Relaxed surfaces of Cu2GeSeS2 (Imm2)

Miller indices refer to the conventional cell with roughly a = 3.9 Å, b = 11.4 Å, c = 5.4 Å. A slab's termination, or an adsorbate's site, needn't be the most stable one. Unless it was free, the lattice is the bulk crystal's, which may come from another functional.

A (011) slab (12 Cu, 6 Ge, 12 S and 6 Se atoms), relaxed in r2SCAN+rVV10 with the first 16 atoms held:
36
Lattice="6.5001 0 0 -2.2392 7.2942 0 0 0 28.629" pbc="T T F"
Cu 5.331 1.636 11.9
Cu 4.211 5.283 11.9
Se 1.131 2.343 12.339
Se 0.012 5.99 12.339
Ge 2.328 0.715 13.735
Ge 1.208 4.362 13.735
S 4.438 1.363 13.968
S 3.319 5.01 13.968
Cu 4.456 3.363 15.021
Cu 3.336 7.01 15.021
S 1.173 0.36 15.597
S 0.054 4.007 15.597
Cu 1.033 2.313 16.729
Cu -0.086 5.96 16.729
Se 3.334 3.019 17.168
Se 2.215 6.666 17.168
Se 5.594 1.727 7.39
Se 4.342 5.303 7.47
Cu 3.559 1.105 8.075
Ge -2.206 7.245 8.835
Ge -0.936 3.768 8.868
S 1.166 4.343 8.997
S 2.053 0.647 9.462
Cu 2.263 2.803 10.182
Cu 1.142 6.243 10.152
S 4.394 3.339 10.735
S 3.195 6.971 10.755
Ge 4.487 1.39 18.588
Ge 3.37 5.013 18.586
S 0.102 2.029 18.826
S -1.01 5.676 18.826
Cu 1.486 0.451 19.499
Cu 0.37 4.113 19.503
S 3.336 1.236 20.488
S 2.342 4.495 20.491
Cu 1.657 6.493 20.628

A (101) slab (10 Cu, 5 Ge, 10 S and 5 Se atoms), relaxed in r2SCAN+rVV10 with the first 6 atoms held:
30
Lattice="6.5001 0 0 -3.1779 5.6703 0 0 0 27.416" pbc="T T F"
Cu 5.367 1.989 13.283
Cu -0.889 5.654 13.283
Ge 2.114 3.608 13.459
S 3.269 1.836 14.133
S 0.003 3.749 14.133
Se 3.31 5.65 14.114
Ge 3.285 5.606 6.678
Cu 3.443 1.949 7.786
Cu 0.017 3.956 7.786
S 4.465 0.037 7.883
Se 1.106 1.888 7.947
S -2.151 3.913 7.883
Cu 4.273 0.093 10.138
Cu -2.008 3.773 10.138
Ge 1.007 1.718 10.343
S 5.396 1.875 11.035
Se 2.207 3.766 11.023
S -1.002 5.624 11.035
Cu 3.388 1.825 16.398
Cu -0.065 3.847 16.398
Ge 3.218 5.492 16.573
Se 1.071 1.827 17.186
S 4.351 3.687 17.231
S 1.089 5.598 17.231
Cu 4.385 3.658 19.548
Cu 1.048 5.613 19.548
Ge 1.006 1.718 19.693
S 5.365 1.759 20.275
S -1.089 5.539 20.275
Se 2.133 3.64 20.425

A (010) slab (6 Cu, 3 Ge, 6 S and 3 Se atoms), relaxed in r2SCAN+rVV10:
18
Lattice="3.8151 0 0 0 5.3511 0 0 0 29.3234" pbc="T T F"
S 1.908 4.106 7.096
Cu 0 5.095 7.574
Ge 1.908 3.048 9.022
Se 0 1.51 9.091
S 1.908 4.178 10.945
Cu 0 0.03 11.044
Cu 1.908 2.708 12.672
S 0 1.498 12.773
Ge 0 0.332 14.662
Se 1.908 4.138 14.662
S 0 1.498 16.551
Cu 1.908 2.708 16.652
Cu 0 0.03 18.28
S 1.908 4.178 18.378
Se 0 1.51 20.233
Ge 1.908 3.048 20.302
Cu 0 5.095 21.75
S 1.908 4.106 22.227

A (141) slab (10 Cu, 5 Ge, 10 S and 5 Se atoms), relaxed in r2SCAN+rVV10 with the first 12 atoms held:
30
Lattice="6.5718 0 0 1.1435 8.3698 0 0 0 25.0388" pbc="T T F"
Cu 2.215 7.393 10.506
S 6.694 6.7 11.008
Ge 3.534 3.627 11.233
Cu 4.358 0.123 11.724
Se 1.167 3.14 11.672
S 3.408 7.922 12.362
Cu 6.572 5.087 12.587
S 4.479 4.394 13.089
Ge 1.319 1.321 13.315
Se 5.524 0.835 13.754
Cu 3.286 6.187 13.806
S 1.193 5.617 14.443
Ge 1.65 7.375 7.639
Se 5.672 7.632 7.563
S 6.809 4.266 8.191
S 1.149 0.721 8.948
Cu 3.345 0.724 8.958
Ge 5.716 5.846 9.146
Cu 6.585 2.562 9.564
Se 3.365 5.351 9.565
S 4.578 1.888 10.34
Cu 4.559 2.885 14.806
S 2.379 2.201 15.123
Ge 6.657 7.356 15.411
Cu 0.766 3.73 15.59
Se 4.44 6.823 15.921
Cu 1.9 0.319 16.203
S 5.457 3.657 16.687
Cu 6.451 1.772 16.782
S 1.19 8.039 17.242

A (111) slab (14 Cu, 7 Ge, 14 S and 7 Se atoms), relaxed in r2SCAN+rVV10 with the first 16 atoms held:
42
Lattice="6.5718 0 0 2.2147 11.6389 0 0 0 24.2758" pbc="T T F"
S 1.021 2.88 10.208
Cu 7.715 10.557 10.423
Se 4.334 1.051 10.695
Cu 4.429 8.975 10.861
S 3.236 10.872 11.218
Ge 7.468 7.11 11.561
S 6.522 9.114 11.705
Cu 4.429 5.152 11.92
Se 3.262 7.285 12.192
Cu 1.143 3.57 12.358
S 6.522 5.467 12.715
Ge 4.182 1.705 13.057
S 3.236 3.709 13.202
Cu 3.358 11.386 13.417
Se 6.548 1.88 13.689
Cu 6.644 9.804 13.855
S 5.163 2.13 6.962
Se 2.079 0.483 7.695
Ge 6.239 0.515 7.786
Ge 5.344 6.117 8.079
Cu 5.337 10.07 8.121
S 7.536 10.153 8.11
Cu 2.248 8.473 8.64
S 4.413 8.188 8.723
Cu 5.609 2.643 9.114
Se 7.652 6.493 9.229
Cu 2.359 4.53 9.619
S 4.541 4.616 9.69
Ge 2.012 0.889 10.097
S 3.215 0.044 14.187
Ge 3.294 7.82 14.624
S 2.211 9.823 14.561
Cu 6.619 6.077 14.935
Se 5.491 8.188 15.312
Cu 3.292 4.33 15.43
S 2.17 6.28 15.705
Cu 3.556 1.102 16.105
Ge 6.475 2.641 16.082
S 5.433 4.58 16.13
Cu 8.231 11.086 16.176
Se 2.112 2.782 16.86
S 5.407 1.12 17.343

A (121) slab (10 Cu, 5 Ge, 10 S and 5 Se atoms), relaxed in r2SCAN+rVV10 with the first 10 atoms held:
30
Lattice="6.5001 0 0 1.0831 6.482 0 0 0 26.939" pbc="T T F"
S 6.41 1.051 11.621
Cu 2.008 1.909 11.717
S 2.025 4.029 12.505
Ge 4.136 4.635 12.832
Se 3.129 0.539 13.405
Cu 5.43 1.338 13.639
S 5.29 3.483 14.338
Cu 0.888 4.342 14.434
S 7.406 6.461 15.222
Ge 1.933 0.585 15.549
S 5.643 5.352 6.935
Se 6.355 2.15 7.951
Ge 7.127 6.227 8.181
Cu 1.897 2.928 8.811
S 2.416 5.062 8.796
Cu 4.566 6.011 8.779
S 3.215 1.501 9.832
Ge 5.292 2.266 10.133
Se 5.379 4.588 10.724
Cu 1.245 5.423 10.756
Se 1.975 2.962 16.134
Cu 4.258 3.744 16.348
S 4.192 5.891 17.034
Cu 5.294 0.104 17.271
S 5.311 2.342 17.769
Ge 0.836 3.12 18.378
Cu 2.751 6.417 18.645
Cu 3.702 2.168 19.13
Se 7.241 5.323 19.108
S 1.759 1.795 19.904

A (100) slab (12 Cu, 6 Ge, 12 S and 6 Se atoms), relaxed in r2SCAN+rVV10:
36
Lattice="5.3511 0 0 0 11.2167 0 0 0 23.6776" pbc="T T F"
S 1.459 1.877 6.824
S 1.459 9.34 6.824
Se 1.458 5.608 6.951
Ge 0.853 0 7.746
Cu 0.391 3.607 7.687
Cu 0.391 7.61 7.687
Ge 2.857 5.608 8.8
Cu 2.386 1.91 8.891
Cu 2.386 9.306 8.891
Se 4.169 0 9.05
S 3.962 3.656 8.98
S 3.962 7.56 8.98
Cu 5.312 3.597 10.8
Se 1.357 5.608 10.776
Cu 5.312 7.619 10.8
S 1.432 1.861 10.939
S 1.432 9.356 10.939
Ge 0.204 0 11.04
Ge 2.879 5.608 12.638
S 4.107 3.748 12.738
S 4.107 7.469 12.738
Se 4.032 0 12.901
Cu 2.636 2.011 12.878
Cu 2.636 9.206 12.878
Se 1.493 5.608 14.628
S 1.287 1.952 14.697
S 1.287 9.265 14.697
Cu 5.061 3.698 14.787
Cu 5.061 7.519 14.787
Ge 0.181 0 14.878
Ge 3.529 5.608 15.932
Cu 3.067 2.002 15.991
Cu 3.067 9.215 15.991
Se 4.133 0 16.727
S 4.135 3.732 16.854
S 4.135 7.485 16.854

A (031) slab (10 Cu, 5 Ge, 10 S and 5 Se atoms), relaxed in r2SCAN+rVV10 with the first 6 atoms held:
30
Lattice="3.8151 0 0 1.9075 9.7919 0 0 0 27.2855" pbc="T T F"
S 3.815 0.118 13.237
Se 1.908 3.368 13.2
S 3.815 6.672 13.2
Cu 1.908 7.716 13.818
Cu 1.908 1.058 14.005
Ge 3.815 4.636 14.086
Se 3.815 4.44 7.04
S 1.908 1.191 7.089
S 1.908 7.74 7.093
Cu 3.815 8.847 7.564
Cu 3.815 1.988 7.864
Ge 1.908 5.688 7.902
S 3.815 2.285 10.136
Se 3.815 8.768 10.133
S 1.908 5.521 10.155
Cu 1.908 3.336 10.751
Cu 3.815 6.46 10.929
Ge 3.815 0.225 11.01
Se 1.908 7.72 16.246
S 1.908 1.287 16.262
S 3.815 4.49 16.318
Cu 3.815 2.315 16.987
Ge 3.815 9.02 17.087
Cu 1.908 5.394 17.154
S 3.815 8.854 19.329
Se 3.815 2.505 19.415
S 1.908 5.553 19.405
Cu 3.815 0.198 19.508
Cu 3.815 6.628 19.472
Ge 1.908 3.586 20.709

A (143) slab (16 Cu, 8 Ge, 16 S and 8 Se atoms), relaxed in r2SCAN+rVV10 with the first 18 atoms held:
48
Lattice="6.5001 0 0 -1.1561 12.5813 0 0 0 25.206" pbc="T T F"
Cu 3.127 0.287 10.555
S -0.127 12.053 10.84
Cu 0.013 9.815 11.136
Se 4.212 8.995 11.27
S 2.025 5.907 11.751
Ge 4.136 6.594 11.784
Cu 2.008 3.655 11.955
S -0.09 2.839 12.24
Cu 0.05 0.602 12.536
Se 3.093 12.362 12.67
S 0.905 9.274 13.151
Ge 3.016 9.962 13.184
Cu 0.888 7.022 13.355
S 5.29 6.207 13.64
Cu 5.43 3.969 13.936
Se 3.129 3.149 14.07
S 0.942 0.061 14.551
Ge 3.053 0.748 14.584
Se -0.157 11.419 7.17
S 4.235 8.163 7.542
S 1.77 5.445 7.593
Ge -0.578 9.358 8.192
Cu 3.679 6.101 8.352
Se 0.021 2.328 8.462
Cu 2.144 3.741 8.845
S 3.117 11.816 8.933
Cu 3.225 9.584 8.983
Ge 5.202 12.516 8.976
S 1.084 8.647 9.444
Cu 1.305 6.318 9.599
Se 5.393 5.633 9.899
Ge 5.312 3.216 10.342
S 3.186 2.539 10.368
Cu -0.115 10.372 14.901
S 4.228 9.55 15.015
Cu 4.272 7.271 15.387
Se 1.944 6.582 15.462
Cu 6.132 1.328 15.774
S -0.191 3.501 16.013
Ge 1.93 4.231 15.968
Cu 2.687 10.515 16.259
S 4.277 0.212 16.404
Cu 4.939 4.847 17.128
Se 0.657 9.975 17.15
Cu 3.563 1.972 17.361
S 5.096 7.002 17.455
Ge 0.757 7.603 17.556
S 2.994 3.949 17.892

A (051) slab (10 Cu, 5 Ge, 10 S and 5 Se atoms), relaxed in r2SCAN+rVV10 with the first 12 atoms held:
30
Lattice="3.8151 0 0 1.9075 14.5058 0 0 0 24.3889" pbc="T T F"
Ge 3.815 5.216 10.435
S 3.815 0.62 10.56
Cu 1.908 1.701 11.112
S 3.815 11.953 11.208
Cu 1.908 13.105 11.592
Se 1.908 8.724 11.906
Ge 3.815 10.151 12.504
S 3.815 5.555 12.629
Cu 1.908 6.636 13.181
S 1.908 2.382 13.277
Cu 3.815 3.534 13.661
Se 1.908 13.659 13.975
S 3.815 1.914 7.049
Cu 1.908 2.661 7.816
Se 3.815 13.238 7.782
Ge 3.815 0.129 8.353
S 1.908 10.137 8.443
S 3.815 6.99 9.144
Cu 3.815 11.048 9.085
Cu 1.908 8.159 9.372
Se 1.908 3.793 9.857
Ge 1.908 0.589 14.615
S 3.815 10.401 14.768
Cu 1.908 11.491 14.77
Cu 3.815 8.238 15.308
S 1.908 7.18 15.4
Se 3.815 4.212 16.035
Cu 3.815 1.981 16.674
S 1.908 0.845 16.783
Ge 1.908 5.516 17.077

A (152) slab (14 Cu, 7 Ge, 14 S and 7 Se atoms), relaxed in r2SCAN+rVV10 with the first 16 atoms held:
42
Lattice="8.4475 0 0 -3.474 8.6478 0 0 0 24.5916" pbc="T T F"
Ge 4.877 8.421 10.327
Cu 0.872 3.688 10.751
S -0.098 5.731 10.762
Cu 1.517 7.286 11.114
S 4.143 0.73 11.252
Se 4.964 4.419 11.772
Ge 5.767 2.101 11.894
Cu -1.713 6.016 12.318
S -2.682 8.059 12.329
Cu 2.406 0.966 12.682
S 1.558 3.058 12.82
Se 2.38 6.746 13.339
Ge 3.182 4.429 13.461
S 6.655 1.739 13.896
Cu 4.15 8.344 13.886
Cu -0.178 3.294 14.249
S 4.719 1.222 7.164
Se 0.82 6.222 7.163
Ge 2.644 4.439 7.262
S 5.914 4.617 8.081
Cu 2.006 8.144 8.206
Cu 6.076 2.344 8.389
Se -1.854 8.366 8.624
Ge -0.975 6.07 8.736
Cu 3.546 1.297 9.074
S 2.416 3.322 9.205
Cu 4.093 4.869 9.422
S 3.257 7.03 9.695
Se 7.557 2.095 10.2
S -0.97 5.407 14.393
Se 3.224 0.508 14.944
Ge 0.573 6.9 15.047
S 4.159 3.94 15.445
Cu 5.556 5.7 15.439
Cu 5.153 1.804 15.621
S 4.903 7.728 15.945
Cu 2.661 5.062 16.477
Se 0.193 2.605 16.612
Cu 2.915 8.361 16.821
Ge 1.507 0.435 16.981
S 1.42 6.695 17.092
S 6.593 1.834 17.342
